Relaxed surfaces of WTa3Nb12Cu16O48 (C2)

Miller indices refer to the conventional cell with roughly a = 13.6 Å, b = 17.1 Å, c = 11.7 Å, beta = 125.5°. A slab's termination, or an adsorbate's site, needn't be the most stable one. Unless it was free, the lattice is the bulk crystal's, which may come from another functional.

A (021) slab (32 Cu, 24 Nb, 96 O, 6 Ta and 2 W atoms, net moment 2 μB), relaxed in r2SCAN with the first 72 atoms held:
160
Lattice="12.8142 0 0 -0.0788 13.4756 0 0 0 26.8079" pbc="T T F"
O 12.6 10.146 11.318
O 12.645 3.418 11.384
O 6.163 10.152 11.365
O 6.235 3.435 11.455
O 2.301 11.627 11.73
O 8.683 11.616 11.745
O 2.321 4.892 11.758
O 8.709 4.906 11.775
Nb 0.288 5.101 11.799
Ta 6.667 5.157 11.766
Nb 0.224 11.828 11.768
Nb 6.658 11.82 11.805
Cu 0.528 1.895 12.015
Cu 0.514 8.645 11.976
Cu 6.873 8.64 12.005
O 11.286 12.653 12.041
Cu 6.93 1.9 12.051
O 4.923 5.917 12.117
O 11.331 5.921 12.092
Ta 9.618 6.644 12.113
Nb 3.195 6.676 12.108
O 4.902 12.67 12.065
Nb 3.178 13.351 12.128
Nb 9.575 13.382 12.117
Cu 2.954 3.274 12.421
Cu 9.352 3.279 12.434
Cu 2.926 10.012 12.409
Cu 9.31 10.007 12.432
O 1.169 0.282 12.576
O 7.58 0.286 12.591
O 1.153 7.037 12.574
O 7.53 7.031 12.595
O 3.677 8.397 12.946
O 3.691 1.657 12.969
O 10.112 1.67 12.973
O 10.044 8.38 12.989
O 0.463 4.892 13.84
O 0.414 11.605 13.819
O 6.808 11.608 13.837
O 6.905 4.936 13.866
O 9.369 6.245 14.239
O 2.98 6.256 14.23
O 2.939 12.976 14.206
O 9.332 12.99 14.228
Cu 1.198 3.264 14.38
Cu 7.614 3.28 14.395
Cu 1.182 10.002 14.354
Cu 7.55 9.986 14.373
Nb 0.847 13.366 14.64
O 5.634 0.623 14.726
O 12.033 0.615 14.713
Nb 0.952 6.634 14.699
W 7.321 6.631 14.676
O 12.026 7.384 14.725
Nb 7.275 13.369 14.683
Cu 3.616 4.642 14.797
Cu 10.035 4.635 14.817
O 5.637 7.329 14.758
Cu 3.612 11.369 14.767
Cu 9.948 11.376 14.806
Nb 3.873 1.437 14.993
Nb 10.273 1.455 14.991
O 1.824 1.635 15.043
Ta 10.277 8.119 15.017
Nb 3.867 8.185 15.014
O 8.162 8.329 15.01
O 8.237 1.656 15.065
O 1.807 8.397 15.05
O 4.326 3.12 15.412
O 10.757 3.123 15.445
O 10.625 9.84 15.423
O 4.354 9.867 15.411
O 6.42 4.686 7.253
O -0.023 11.469 7.303
O 6.302 11.394 7.405
O 12.724 4.663 7.462
Cu 0.521 2.978 7.712
Cu 7.013 3.045 7.727
Cu 6.943 9.727 7.67
Cu 0.598 9.79 7.684
O 8.635 12.76 7.707
O 2.251 5.987 7.764
O 1.155 1.249 7.933
Cu 9.413 4.281 7.95
O 8.735 5.955 7.873
O 4.931 6.987 7.908
O 11.335 7.093 7.933
O 7.622 8.039 7.908
O 2.255 12.686 7.894
O 4.949 0.293 7.989
Cu 2.857 4.298 7.951
O 1.223 8.096 8
Cu 2.934 11.016 8.038
Cu 9.251 11.073 7.961
O 11.387 0.173 8.122
O 7.605 1.36 8.123
O 10.046 2.621 8.088
Nb 6.699 6.226 8.146
O 3.459 2.649 8.183
Nb 0.259 6.27 8.213
O 3.572 9.379 8.243
W 0.227 12.991 8.19
Nb 6.637 12.976 8.214
O 9.873 9.441 8.286
Ta 3.228 0.882 8.501
Nb 9.592 0.925 8.481
Nb 3.205 7.63 8.452
Nb 9.598 7.67 8.483
O 0.291 12.64 9.943
O 6.702 5.895 9.997
O 0.309 5.966 10.047
O 6.709 12.646 10.031
O 3.139 7.347 10.338
O 3.129 0.672 10.367
O 9.601 0.671 10.353
O 9.504 7.386 10.376
O 0.997 5.892 16.42
O 7.353 5.91 16.403
O 0.967 12.61 16.386
O 7.364 12.611 16.41
O 3.83 0.599 16.747
O 10.232 0.601 16.736
O 10.165 7.324 16.758
O 3.767 7.366 16.783
Nb 0.89 5.593 18.322
Nb 7.285 5.591 18.287
Ta 0.875 12.328 18.26
Nb 7.272 12.33 18.303
O 0.558 3.835 18.51
O 6.971 3.827 18.455
O 0.508 10.568 18.464
O 6.949 10.572 18.506
Ta 3.859 0.261 18.578
Nb 10.275 0.26 18.573
Nb 3.789 7.022 18.611
Nb 10.208 6.985 18.611
Cu 7.604 2.198 18.744
Cu 1.2 2.205 18.776
O 2.857 5.183 18.825
O 9.291 5.169 18.796
O 5.546 6.213 18.776
O 11.962 6.206 18.847
Cu 1.127 8.933 18.756
Cu 7.558 8.931 18.791
O 2.842 11.911 18.76
O 9.255 11.914 18.798
O 5.525 12.94 18.825
O 11.961 12.96 18.792
O 1.852 0.525 18.947
O 8.252 0.529 18.955
O 1.768 7.27 18.994
O 8.191 7.253 18.986
Cu 3.535 3.504 19.096
Cu 9.944 3.484 19.08
Cu 3.481 10.215 19.085
Cu 9.898 10.223 19.098
O 4.188 1.844 19.404
O 10.582 1.825 19.414
O 10.512 8.557 19.445
O 4.125 8.57 19.478

A (110) slab (32 Cu, 24 Nb, 96 O, 6 Ta and 2 W atoms, net moment 2 μB), relaxed in r2SCAN with the first 88 atoms held:
160
Lattice="10.8879 0 0 4.2161 10.9403 0 0 0 34.0426" pbc="T T F"
O 1.049 0.926 12.077
Cu 7.083 2.571 12.065
O 8.569 6.412 12.088
Cu 3.757 8.063 12.055
Cu 2.066 2.294 12.742
O 8.076 3.958 12.747
O 4.761 9.42 12.748
Cu 9.573 7.793 12.761
Nb 10.338 0.186 13.349
O 3.005 3.721 13.292
O 10.486 4.637 13.3
W 6.994 5.697 13.33
O 10.518 9.202 13.33
O 7.207 10.094 13.28
O 9.883 1.947 13.882
O 6.503 7.37 13.868
Cu 3.918 0.599 13.995
Cu 11.441 6.078 14.008
O 5.627 4.739 14.068
O 13.164 10.142 14.085
O 4.994 1.987 14.607
Ta 9.259 3.615 14.598
O 12.518 7.47 14.61
Nb 5.964 9.114 14.641
O 8.292 5.503 14.737
O 0.786 0 14.812
Nb 4.016 3.823 14.773
Nb 11.555 9.254 14.794
Cu 1.866 1.39 15.405
O 7.665 2.824 15.356
Cu 9.377 6.881 15.408
O 4.372 8.232 15.355
O 3.457 5.535 15.536
O 6.801 0.043 15.566
Nb 6.291 1.751 16.078
O 2.777 2.845 16.113
O 10.273 3.826 16.073
Nb 2.975 7.245 16.091
O 10.313 8.321 16.128
O 7.032 9.195 16.082
Cu 7.956 10.627 16.642
O 5.194 3.527 16.683
Cu 11.236 5.207 16.675
O 12.741 8.991 16.696
O 4.717 1.071 17.335
Cu 6.192 4.887 17.379
O 12.257 6.551 17.36
Cu 13.723 10.35 17.409
O 7.132 1.756 17.911
Nb 3.617 2.851 17.918
O 3.809 7.218 17.923
O 10.448 0.799 18.026
O 7.145 6.284 17.963
Nb 11.156 8.288 17.951
O 3.135 4.556 18.468
O 10.689 10.018 18.482
Cu 8.075 3.194 18.62
Cu 4.73 8.669 18.633
O 2.221 1.803 18.656
O 9.774 7.272 18.691
Nb 5.906 0.795 19.235
O 9.139 4.584 19.245
Nb 2.579 6.278 19.246
O 5.792 10.069 19.267
Ta 0.674 0.971 19.432
O 4.933 2.602 19.407
Nb 8.187 6.385 19.419
O 12.489 8.067 19.438
O 11.865 5.374 19.945
Cu 6.008 3.99 20.04
O 8.511 10.862 19.968
Cu 13.566 9.453 20.062
O 10.922 2.623 20.209
O 7.603 8.103 20.194
O 6.944 0.897 20.693
Nb 10.499 4.39 20.722
O 3.603 6.336 20.719
Ta 7.149 9.833 20.705
O 6.954 5.428 20.762
O 14.536 10.875 20.811
O 1.804 0.65 21.32
Cu 7.881 2.3 21.288
O 9.388 6.104 21.31
Cu 4.535 7.749 21.298
Cu 2.809 2.031 21.993
O 8.884 3.657 21.98
Cu 10.405 7.472 21.975
O 5.527 9.136 21.979
O 3.844 3.577 7.907
O 11.455 8.962 7.889
Cu 5.054 4.888 8.413
Cu 12.662 10.289 8.378
O 9.543 0.742 8.834
O 6.178 6.256 8.872
O 6.249 1.877 9.125
O 1.377 1.941 9.156
O 2.893 7.317 9.169
O 8.919 7.411 9.152
Nb 2.824 3.146 9.33
Nb 10.396 8.606 9.302
Cu 7.19 3.362 9.602
Cu 3.854 8.808 9.611
O 9.711 10.219 9.732
O 2.143 4.726 9.879
Nb 10.725 1.141 10.124
O 8.286 4.813 10.067
Ta 7.405 6.653 10.135
O 4.95 10.261 10.056
Nb 5.289 1.083 10.468
Nb 12.812 6.558 10.527
O 3.403 0.288 10.663
O 4.104 2.747 10.705
O 10.917 5.801 10.692
O 11.637 8.258 10.719
O 10.227 2.935 10.852
O 6.871 8.382 10.865
Cu 5.197 4.225 11.061
Cu 12.735 9.728 11.072
O 9.492 0.291 11.549
Ta 9.702 4.637 11.459
Nb 6.387 10.131 11.474
O 6.184 5.721 11.586
O 6.235 0.965 11.993
O 2.87 6.474 12.054
O 3.707 3.612 22.017
O 11.271 9.072 21.992
O 11.336 4.309 22.489
O 7.947 9.791 22.516
Nb 7.785 5.404 22.612
W 4.445 10.888 22.582
Cu 4.707 0.356 23.008
Cu 12.29 5.815 23
O 10.585 1.591 23.212
O 7.249 7.143 23.224
O 5.815 1.823 23.34
O 6.531 4.284 23.345
O 14.064 9.796 23.279
O 13.397 7.292 23.354
Nb 4.645 3.499 23.55
Nb 12.192 8.978 23.536
Nb 10.082 3.394 23.924
Ta 6.726 8.88 23.908
O 5.806 10.757 23.948
O 9.167 5.263 24.013
O 4.462 5.312 24.273
O 11.972 10.769 24.253
Cu 2.71 1.254 24.446
Cu 10.285 6.696 24.435
Nb 7.059 1.425 24.762
Nb 3.743 6.896 24.759
O 8.518 2.595 24.899
O 3.665 2.739 24.901
O 5.162 8.16 24.87
O 11.23 8.186 24.884
O 11.287 3.797 25.193
O 7.88 9.315 25.225
Cu 12.387 5.181 25.658
Cu 9.009 10.681 25.688
O 6.022 1.032 26.19
O 2.697 6.503 26.173

A (111) slab (32 Cu, 24 Nb, 96 O, 6 Ta and 2 W atoms, net moment 2 μB), relaxed in r2SCAN with the first 52 atoms held:
160
Lattice="10.8879 0 0 1.6676 18.5752 0 0 0 25.4828" pbc="T T F"
Nb 2.167 8.345 10.847
Ta 3.026 17.657 10.844
O 2.678 6.608 11.251
Nb 9.344 13.848 11.345
O 3.48 15.903 11.26
Nb 8.513 4.527 11.377
Nb 3.216 4.724 11.441
Nb 4.063 14.026 11.442
O 9.9 11.967 11.526
O 9.051 2.629 11.574
W 9.542 0.91 11.938
Nb 10.381 10.214 11.896
O 4.178 3.085 12.168
O 5.016 12.377 12.187
Cu 3.102 1.578 12.337
O 11.482 8.38 12.275
Cu 3.951 10.86 12.335
O 12.292 17.686 12.297
O 6.92 4.116 12.436
Cu 10.505 6.834 12.362
O 3.009 9.26 12.435
O 7.741 13.411 12.401
Cu 11.299 16.144 12.395
O 3.814 18.55 12.439
O 9.58 5.313 12.588
O 10.367 14.631 12.595
O 7.221 17.751 12.888
O 6.325 8.487 13.01
O 8.175 0.446 13.055
O 1.974 4.578 13.062
O 8.985 9.672 13.058
O 2.83 13.863 13.083
Cu 6.282 16.241 13.12
Cu 1.037 2.97 13.153
O 4.402 5.441 13.222
Cu 5.383 6.975 13.165
Cu 1.885 12.257 13.172
O 5.265 14.722 13.223
O 10.841 1.441 13.255
O 11.698 10.738 13.312
Nb 5.524 3.626 13.565
Nb 6.376 12.943 13.565
O 6.005 1.866 13.933
O 6.799 11.155 13.998
Nb 6.564 0.001 14.121
Nb 1.783 9.084 14.061
Ta 7.439 9.336 14.145
Ta 2.587 18.309 14.073
O 2.349 7.221 14.261
O 3.211 16.506 14.281
Nb 2.817 5.455 14.66
Nb 3.666 14.713 14.694
O 8.811 4.785 7.022
O 9.614 14.109 7.018
Cu 9.308 6.513 7.356
Cu 10.091 15.833 7.394
O 0.64 0.165 7.488
O 4.447 0.969 7.48
O 1.485 9.517 7.541
O 5.25 10.234 7.474
Cu 5.009 2.701 7.603
O 9.818 8.208 7.6
Cu 5.799 11.965 7.603
O 5.537 4.43 7.75
O 6.3 13.702 7.745
O 10.56 17.531 7.697
O 9.43 1.913 8.134
O 10.241 11.237 8.061
Nb 9.009 3.67 8.429
O 5.852 7.289 8.445
Nb 9.835 12.971 8.406
O 6.69 16.552 8.399
Ta 10.136 0.056 8.513
Nb 10.954 9.345 8.49
Nb 6.168 18.364 8.837
Ta 5.315 9.086 8.876
Nb 6.092 5.503 9.09
Nb 6.905 14.772 9.054
O 7.381 3.679 9.485
O 8.197 12.99 9.451
O 0.897 7.707 9.551
O 1.707 17.02 9.576
Cu 6.496 2.05 9.717
Cu 10.772 6.17 9.671
O 3.648 8.931 9.749
Cu 7.312 11.359 9.712
Cu 11.591 15.471 9.679
O 4.488 18.183 9.743
O 10.038 4.452 9.802
O 10.849 13.762 9.814
O 5.718 0.421 10.01
O 6.506 9.757 10.07
O 2.203 3.914 10.201
O 3.052 13.195 10.223
O 7.702 6.035 10.274
O 8.526 15.335 10.286
O 0.234 0.871 10.426
Cu 1.249 2.4 10.365
O 4.834 5.231 10.372
Cu 8.689 7.645 10.356
O 9.571 9.281 10.423
O 1.087 10.163 10.414
Cu 2.106 11.673 10.369
O 5.665 14.546 10.371
Cu 9.506 16.948 10.365
O 8.749 0.004 10.509
Cu 2.856 2.176 15.126
O 3.887 3.672 15.082
O 6.313 4.519 15.077
Cu 7.221 6.14 15.107
Cu 3.757 11.441 15.138
O 4.744 12.974 15.104
O 7.168 13.828 15.073
Cu 8.058 15.457 15.147
O 11.872 17.863 15.114
O 8.24 7.741 15.157
O 11.074 8.621 15.151
O 9.05 17.053 15.24
O 1.896 0.664 15.263
O 2.818 9.921 15.261
O 9.368 4.072 15.438
O 10.192 13.32 15.491
O 5.046 0.063 15.671
Cu 8.547 2.477 15.768
O 1.332 4.903 15.755
Cu 5.161 7.644 15.839
O 6.047 9.308 15.75
Cu 9.365 11.713 15.811
O 2.18 14.198 15.781
Cu 5.975 16.939 15.82
O 4.106 6.124 15.935
O 7.691 0.838 16.012
O 8.461 10.061 15.977
O 4.953 15.414 15.957
Ta 9.768 8.308 16.387
Nb 10.626 17.582 16.44
Nb 10.55 4.724 16.638
Nb 11.384 13.982 16.67
Nb 4.932 4.488 16.992
O 10.026 6.546 17.048
Nb 5.788 13.806 17.005
Nb 6.058 0.862 17.064
O 10.873 15.809 17.092
W 6.902 10.171 17.225
O 5.64 2.594 17.404
O 6.521 11.892 17.443
O 9.54 0.097 17.75
O 10.23 9.361 17.802
Cu 10.043 1.834 17.893
O 6.094 5.601 17.89
Cu 10.799 11.083 17.939
O 6.941 14.912 17.903
O 10.599 3.564 18.019
O 3.518 4.315 17.952
O 11.423 12.802 18.029
O 4.393 13.594 17.981
Cu 7.464 16.602 18.147
Cu 6.534 7.297 18.216
O 7.961 18.325 18.474
O 6.854 9.064 18.607
